Relaxed structures: In0.4375Ga0.5625P0.4375Sb0.5625/In0.25Ga0.75P0.375Sb0.625 on InAs0.4375P0.5625(110)

Each layer is strained to the substrate's lattice, and an alloy is one quasirandom cell.

Bulk In0.4375Ga0.5625P0.4375Sb0.5625, strained in its (110) plane (9 Ga, 7 In, 7 P and 9 Sb atoms), relaxed in r2SCAN+rVV10:
32
Lattice="8.4471 0 0 0 11.946 0 0 0 8.493" pbc="T T T"
Ga 0.075 0.031 1.032
Sb 6.372 4.32 0.986
In 3.992 5.739 1.022
P 1.978 10.492 0.97
In 4.234 11.757 1.034
P 1.97 4.211 1.08
P 6.536 10.596 1.101
In 0.136 5.967 1.168
Ga 1.94 2.901 3.063
In 6.512 9.003 3.094
P 0.169 1.319 3.161
Sb 4.077 1.427 3.24
In 6.508 2.748 3.243
Sb 4.208 7.438 3.21
P 0.077 7.465 3.23
In 1.999 9.142 3.219
Ga 0.048 6.123 5.164
Ga 0.172 0.161 5.338
Sb 2.022 4.412 5.278
Sb 6.358 10.705 5.297
Ga 3.992 11.905 5.348
Sb 6.424 4.532 5.371
Ga 4.182 5.935 5.354
P 2.025 10.59 5.405
P 0.073 1.428 7.449
Sb 4.208 1.562 7.381
Ga 6.57 2.819 7.37
Sb 0.129 7.52 7.361
Sb 4.057 7.574 7.414
Ga 2.03 9.261 7.405
Ga 1.926 2.948 7.543
In 6.366 9.109 7.557

Bulk In0.25Ga0.75P0.375Sb0.625, strained in its (110) plane (12 Ga, 4 In, 6 P and 10 Sb atoms), relaxed in r2SCAN+rVV10:
32
Lattice="8.4471 0 0 0 11.946 0 0 0 8.414" pbc="T T T"
P 2.062 4.291 0.941
Ga 8.281 0.157 1.035
P 6.385 4.212 1.042
In 4.25 5.644 1.001
In 8.422 5.725 1.005
P 6.393 10.543 1.042
Sb 2.085 10.604 0.982
Ga 4.418 11.881 1.02
Ga 6.371 9.123 2.997
Sb 4.336 1.479 3.129
P 8.29 1.485 3.137
In 1.959 2.907 3.058
Ga 6.459 3.022 3.174
Sb 4.386 7.378 3.175
Sb 8.311 7.391 3.183
In 2.114 8.942 3.189
Ga 4.248 0.065 5.292
Ga 8.366 0.296 5.284
P 6.406 4.375 5.287
Sb 2.088 4.517 5.348
Ga 4.468 5.834 5.302
Ga 8.246 5.891 5.3
Sb 6.368 10.531 5.269
Sb 2.038 10.668 5.326
Sb 4.291 7.514 7.339
Sb 8.392 7.516 7.333
Ga 2.096 8.995 7.326
Sb 4.261 1.573 7.393
P 8.375 1.568 7.387
Ga 6.468 3.025 7.354
Ga 1.945 2.901 7.456
Ga 6.365 9.138 7.521

A superlattice of the two layers (42 Ga, 22 In, 26 P and 38 Sb atoms), relaxed in r2SCAN:
128
Lattice="8.4471 0 0 0 11.946 0 0 0 33.814" pbc="T T T"
Sb 6.377 4.342 0.945
Ga 0.027 0.002 0.98
P 1.952 10.452 1.015
P 6.507 10.503 0.965
In 4.219 11.712 0.98
P 1.963 4.213 1.097
In 3.996 5.732 1.054
In 0.127 5.968 1.255
In 6.494 8.982 3.039
P 0.153 1.285 3.129
Ga 1.933 2.872 3.053
Sb 4.068 1.38 3.204
In 6.494 2.716 3.18
Sb 4.18 7.438 3.228
P 0.069 7.473 3.286
In 1.983 9.157 3.272
Ga 0.031 6.099 5.187
Ga 0.154 0.151 5.33
Sb 2.01 4.384 5.272
Sb 6.412 4.493 5.343
Sb 6.35 10.684 5.255
Ga 3.995 11.9 5.344
Ga 4.174 5.909 5.351
P 2.021 10.598 5.43
P 0.055 1.418 7.446
Sb 4.202 1.55 7.382
Ga 6.558 2.812 7.38
Sb 0.127 7.507 7.367
Sb 4.053 7.555 7.406
Ga 2.029 9.252 7.408
Ga 1.916 2.928 7.535
In 6.361 9.097 7.531
P 1.972 10.498 9.447
Ga 0.057 0.023 9.524
Sb 6.364 4.293 9.517
In 3.989 5.725 9.509
In 4.229 11.761 9.543
P 1.969 4.194 9.558
In 0.127 5.941 9.646
P 6.523 10.58 9.579
Ga 1.932 2.895 11.546
In 6.508 8.986 11.576
P 0.161 1.314 11.661
P 0.074 7.449 11.688
Sb 4.195 7.431 11.689
In 1.987 9.14 11.665
Sb 4.072 1.425 11.762
In 6.506 2.745 11.812
Ga 0.031 6.123 13.625
Sb 2.011 4.392 13.753
Ga 4.185 5.904 13.81
P 2.016 10.59 13.835
Sb 6.358 10.689 13.786
Ga 0.141 0.173 13.853
Ga 4.003 11.891 13.868
Sb 6.423 4.525 13.96
Sb 0.087 7.528 15.799
Ga 2.073 9.188 15.755
Sb 4.11 7.516 15.871
Sb 4.239 1.507 15.952
P 8.446 1.485 15.983
Ga 1.951 2.897 16.009
Ga 6.513 2.907 16.067
In 6.343 9.143 16.078
P 2.066 4.289 17.905
In 8.429 5.728 17.902
Sb 2.099 10.637 17.945
In 4.245 5.649 17.957
Ga 8.315 0.173 18.091
P 6.391 4.2 18.072
Ga 4.414 11.924 18.068
P 6.4 10.622 18.159
Ga 6.383 9.149 20.042
In 1.962 2.94 20.05
Sb 4.413 7.378 20.147
Sb 8.305 7.383 20.113
In 2.122 8.913 20.117
Sb 4.342 1.533 20.15
P 8.301 1.523 20.162
Ga 6.472 3.064 20.213
Ga 4.246 0.07 22.276
Ga 8.388 0.307 22.28
P 6.416 4.405 22.297
Sb 2.095 4.544 22.342
Ga 4.474 5.855 22.291
Ga 8.258 5.916 22.268
Sb 6.38 10.552 22.295
Sb 2.046 10.651 22.275
Ga 6.48 3.031 24.335
Sb 4.298 7.533 24.328
Sb 8.4 7.532 24.313
Ga 2.102 9.011 24.312
Sb 4.265 1.579 24.375
P 8.392 1.576 24.378
Ga 1.955 2.92 24.45
Ga 6.374 9.15 24.527
Ga 8.298 0.161 26.433
P 6.397 4.238 26.411
P 2.069 4.305 26.356
In 4.254 5.659 26.402
In 8.436 5.751 26.415
Sb 2.093 10.596 26.408
P 6.402 10.555 26.45
Ga 4.421 11.882 26.408
Ga 6.376 9.14 28.402
Sb 4.355 1.489 28.499
P 8.299 1.497 28.52
In 1.974 2.91 28.472
Ga 6.472 3.044 28.515
Sb 4.402 7.383 28.585
Sb 8.314 7.406 28.612
In 2.127 8.94 28.643
Ga 8.396 0.284 30.647
P 6.416 4.384 30.6
Ga 4.25 0.08 30.658
Ga 4.463 5.858 30.729
Ga 8.267 5.89 30.728
Sb 6.375 10.536 30.665
Sb 2.095 4.53 30.765
Sb 2.056 10.673 30.781
Ga 6.521 2.958 32.556
P 8.433 1.506 32.749
Sb 4.232 1.621 32.725
Sb 8.445 7.509 32.783
Sb 4.234 7.568 32.772
Ga 1.916 2.942 32.884
Ga 2.06 9.1 32.871
Ga 6.398 9.098 32.892
